Relaxed crystal structures

NOCl (Pnma), relaxed in HSE06+D3:
{"group": "Pnma", "cell": {"a": 12.08, "b": 5.063, "c": 4.199}, "sites": [["Cl", "4c", 0.9033, 0.25, 0.2977], ["N", "4c", 0.0866, 0.25, 0.3859], ["O", "4c", 0.1344, 0.25, 0.1651]]}

NOBr (Pnma), relaxed in HSE06+D3:
{"group": "Pnma", "cell": {"a": 12.702, "b": 5.052, "c": 4.361}, "sites": [["Br", "4c", 0.9023, 0.25, 0.2865], ["N", "4c", 0.0893, 0.25, 0.3919], ["O", "4c", 0.138, 0.25, 0.1844]]}

NOF (Pnma), relaxed in HSE06+D3:
{"group": "Pnma", "cell": {"a": 9.646, "b": 5.145, "c": 4.26}, "sites": [["N", "4c", 0.0966, 0.25, 0.1942], ["O", "4c", 0.1296, 0.25, 0.4437], ["F", "4c", 0.4341, 0.25, 0.3241]]}

NOI (Pnma), relaxed in HSE06+D3:
{"group": "Pnma", "cell": {"a": 13.531, "b": 5.051, "c": 4.648}, "sites": [["I", "4c", 0.9035, 0.25, 0.2727], ["N", "4c", 0.0953, 0.25, 0.3941], ["O", "4c", 0.1448, 0.25, 0.2052]]}

C4N4S4 (C2/m), relaxed in HSE06+D3:
{"group": "C2/m", "cell": {"a": 15.476, "b": 7.453, "c": 3.859, "beta": 119.67}, "sites": [["S", "4g", 0, 0.2449, 0], ["S", "4i", 0.2406, 0, 0.0537], ["C", "8j", 0.0894, 0.096, 0.0232], ["N", "8j", 0.1694, 0.1635, 0.0388]]}

C4N4Te4 (C2/m), relaxed in HSE06+D3:
{"group": "C2/m", "cell": {"a": 16.009, "b": 7.692, "c": 4.07, "beta": 119.71}, "sites": [["Te", "4g", 0, 0.2617, 0], ["Te", "4i", 0.2742, 0, 0.0195], ["C", "8j", 0.1061, 0.0952, 0.0167], ["N", "8j", 0.1768, 0.1715, 0.0138]]}

NOCl (Cm), relaxed in HSE06+D3:
{"group": "Cm", "cell": {"a": 5.391, "b": 5.414, "c": 4.078, "beta": 100.35}, "sites": [["Cl", "2a", 0, 0, 0], ["N", "2a", 0.4047, 0, 0.2233], ["O", "2a", 0.437, 0, 0.4963]]}

NOBr (Cm), relaxed in HSE06+D3:
{"group": "Cm", "cell": {"a": 5.592, "b": 5.427, "c": 4.131, "beta": 97.94}, "sites": [["Br", "2a", 0, 0, 0], ["N", "2a", 0.4175, 0, 0.2394], ["O", "2a", 0.4432, 0, 0.5076]]}
